Relaxed structures: P63/mmc NiAs(10-10) on C2/c LiTa3O8(110)

2 cells of NiAs(10-10) on 1 of LiTa3O8(110), with [0001] along [001]; the film is strained by +3.3% and +0.5% in the plane and −1.7% along its normal. The learned potential PET-MAD placed the film on the substrate, for up to three pairs of terminations. DFT then relaxed up to 6 Å on each side of the interface, with the rest of the substrate held and the rest of the film rigid, and the same atoms of each slab alone.

The interface (16 As, 6 Li, 16 Ni, 48 O and 18 Ta atoms), relaxed in r2SCAN+rVV10:
104
Lattice="5.0269 0 0 -0.0631 7.4212 0 0 0 50.4" pbc="T T F"
O 1.553 0.21 7.675
O 4.384 1.633 9.019
Ta 0.987 0.637 9.239
O 1.822 2.465 9.665
O -0.049 6.377 9.761
Li 0.864 4.193 9.922
O 2.62 0.104 10.45
O 4.011 4.068 10.458
Ta 3.462 2.24 10.562
Ta 3.546 5.955 10.911
O 0.058 1.329 11.533
O 1.813 5.09 11.479
O 2.62 2.249 12.357
O 4.388 6.093 12.557
Ta 1.045 1.495 13.153
O 0.29 3.396 13.344
Ta 1.056 5.082 13.283
O 1.878 7.146 13.377
O 4.471 0.894 14.157
O 2.642 4.855 14.228
Li 3.581 3.031 14.486
Ta 3.535 6.64 14.522
O 0.128 5.745 14.954
O 1.831 1.994 15.051
O 2.818 6.895 16.228
O 4.52 3.144 16.325
Ta 1.113 2.248 16.757
Li 1.067 5.857 16.793
O 0.24 0.573 17.122
O 2.007 4.034 17.051
O 2.782 1.715 17.857
O 4.344 5.513 17.922
Ta 3.626 3.79 18.015
Ta 3.581 7.387 18.04
O 0.268 2.819 18.758
O 1.958 6.609 18.82
O 2.754 3.768 19.73
O 4.506 0.136 19.791
Ta 1.131 2.99 20.509
Ta 1.085 6.587 20.535
O 0.367 4.864 20.627
O 1.993 1.241 20.692
O 4.534 2.383 21.427
O 2.705 6.343 21.498
Ta 3.662 0.707 21.792
Li 3.644 4.519 21.757
O 0.191 7.233 22.224
O 1.894 3.482 22.321
O 2.944 0.962 23.499
O 4.583 4.632 23.595
Ta 1.176 3.737 24.027
Li 1.131 7.346 24.063
O 2.07 5.522 24.321
O 0.304 2.061 24.393
O 2.841 3.22 25.163
O 4.412 6.974 25.221
Ta 3.65 5.278 25.286
Ta 3.723 1.451 25.352
O 0.334 4.286 26.015
O 2.117 0.699 26.136
O 4.662 1.621 27.024
O 2.86 5.271 27.067
Ta 1.139 4.407 27.688
Ta 1.286 0.662 27.893
O 2.119 2.81 28.085
O 0.619 6.295 28.072
O 2.924 0.433 28.81
O 4.671 3.954 28.763
Li 3.808 6.074 28.772
Ta 3.785 2.231 29.216
O 0.395 1.315 29.468
O 3.281 2.495 30.876
As 1.245 4.364 31.895
As 1.357 0.438 31.996
Ni 2.679 2.435 32.737
Ni 2.622 6.063 32.914
Ni 0.244 2.377 33.02
Ni 0.137 6.117 33.08
As 3.915 0.555 33.701
As 3.943 4.226 33.711
As 1.609 2.395 34.871
As 1.5 6.101 34.971
Ni 0.252 0.551 35.816
Ni 0.225 4.221 35.822
Ni 2.782 0.549 35.907
Ni 2.751 4.243 35.904
As 4.009 2.395 36.845
As 3.977 6.105 36.845
As 1.511 0.539 37.919
As 1.479 4.25 37.919
Ni 0.245 2.399 38.9
Ni 2.744 2.392 38.899
Ni 0.214 6.109 38.9
Ni 2.712 6.103 38.899
As 4.023 0.54 39.813
As 3.992 4.25 39.813
As 1.493 2.393 41.076
As 1.462 6.104 41.076
Ni 0.21 0.536 41.796
Ni 2.807 0.541 41.796
Ni 0.179 4.247 41.796
Ni 2.775 4.252 41.796
As 4.007 2.394 42.802
As 3.976 6.105 42.802

The strained slab of P63/mmc NiAs(10-10) alone (16 As and 16 Ni atoms), relaxed in r2SCAN+rVV10:
32
Lattice="5.0269 0 0 -0.0631 7.4212 0 0 0 24" pbc="T T F"
As 1.422 0.386 6.53
As 1.392 4.096 6.53
Ni 0.183 2.247 7.566
Ni 2.631 2.235 7.566
Ni 2.599 5.947 7.566
Ni 0.151 5.956 7.566
As 3.937 0.386 8.282
As 3.904 4.096 8.282
As 1.407 2.242 9.557
As 1.375 5.952 9.557
Ni 0.156 0.386 10.491
Ni 2.688 0.387 10.492
Ni 0.125 4.096 10.491
Ni 2.657 4.098 10.491
As 3.92 2.242 11.459
As 3.889 5.953 11.459
As 1.422 0.387 12.533
As 1.391 4.098 12.533
Ni 0.157 2.247 13.514
Ni 2.655 2.24 13.512
Ni 0.125 5.957 13.514
Ni 2.624 5.95 13.512
As 3.935 0.387 14.427
As 3.903 4.098 14.427
As 1.405 2.241 15.69
As 1.373 5.952 15.69
Ni 0.122 0.384 16.41
Ni 2.718 0.389 16.41
Ni 0.09 4.094 16.41
Ni 2.687 4.099 16.41
As 3.919 2.242 17.416
As 3.887 5.952 17.416

The interface (16 As, 6 Li, 16 Ni, 48 O and 18 Ta atoms), relaxed in r2SCAN+rVV10:
104
Lattice="5.0269 0 0 -0.0631 7.4212 0 0 0 50.4" pbc="T T F"
O 1.691 0.329 7.371
Li 3.03 1.61 7.466
O 4.431 1.613 8.659
Ta 0.999 0.579 8.982
O 1.977 2.326 9.217
O 4.927 6.402 9.39
O 2.612 0.042 10.153
O 3.97 4.04 10.163
Ta 3.5 2.246 10.311
Ta 3.556 5.883 10.596
O 0.108 1.31 11.167
O 1.842 5.128 11.257
O 2.619 2.244 12.032
O 4.397 6.093 12.245
Ta 1.033 1.482 12.864
O 0.282 3.367 13.036
Ta 1.049 5.064 12.971
O 1.874 7.171 13.102
O 4.471 0.894 13.852
O 2.642 4.855 13.923
Li 3.581 3.031 14.182
Ta 3.535 6.64 14.217
O 0.128 5.745 14.65
O 1.831 1.994 14.746
O 2.818 6.895 15.924
O 4.52 3.144 16.02
Ta 1.113 2.248 16.453
Li 1.067 5.857 16.488
O 2.007 4.034 16.746
O 0.24 0.573 16.818
O 2.782 1.715 17.552
O 4.344 5.513 17.618
Ta 3.626 3.79 17.71
Ta 3.581 7.387 17.736
O 0.268 2.819 18.454
O 1.958 6.609 18.515
O 2.754 3.768 19.425
O 4.506 0.136 19.486
Ta 1.131 2.99 20.204
Ta 1.085 6.587 20.23
O 0.367 4.864 20.323
O 1.993 1.241 20.388
O 4.534 2.383 21.123
O 2.705 6.343 21.194
Ta 3.662 0.707 21.488
Li 3.644 4.519 21.452
O 0.191 7.233 21.92
O 1.894 3.482 22.017
O 2.944 0.962 23.194
O 4.583 4.632 23.291
Ta 1.176 3.737 23.723
Li 1.131 7.346 23.758
O 2.07 5.522 24.017
O 0.304 2.061 24.088
O 2.844 3.205 24.833
O 4.421 7.002 24.918
Ta 3.658 5.297 24.973
Ta 3.734 1.46 25.067
O 0.324 4.294 25.709
O 2.135 0.729 25.902
O 2.859 5.247 26.686
O 4.646 1.658 26.779
Ta 1.147 4.517 27.359
Ta 1.278 0.722 27.635
O 2.142 2.907 27.776
O 0.716 6.353 27.784
O 4.785 3.962 28.538
O 2.85 0.602 28.63
Ta 3.765 2.35 28.909
O 0.361 1.383 29.294
O 3.058 2.663 30.534
Li 1.515 1.633 30.762
As 4.639 3.248 32.505
As 4.484 6.971 32.477
Ni 0.757 1.348 33.513
Ni 3.33 1.426 33.543
Ni 3.318 5.076 33.508
Ni 0.735 5.151 33.535
As 1.998 3.253 34.258
As 2.053 6.958 34.265
As 4.579 1.391 35.53
As 4.525 5.105 35.519
Ni 3.286 3.239 36.44
Ni 0.792 3.255 36.477
Ni 0.758 6.951 36.453
Ni 3.255 6.965 36.469
As 2.053 1.393 37.431
As 2.021 5.103 37.431
As 4.55 3.248 38.505
As 4.519 6.958 38.505
Ni 0.788 1.39 39.485
Ni 3.316 1.397 39.486
Ni 0.756 5.101 39.485
Ni 3.285 5.107 39.486
As 2.036 3.248 40.399
As 2.004 6.959 40.399
As 4.564 1.391 41.663
As 4.533 5.102 41.663
Ni 0.819 3.25 42.383
Ni 3.25 3.245 42.382
Ni 0.788 6.96 42.383
Ni 3.218 6.955 42.382
As 2.051 1.392 43.389
As 2.02 5.103 43.389
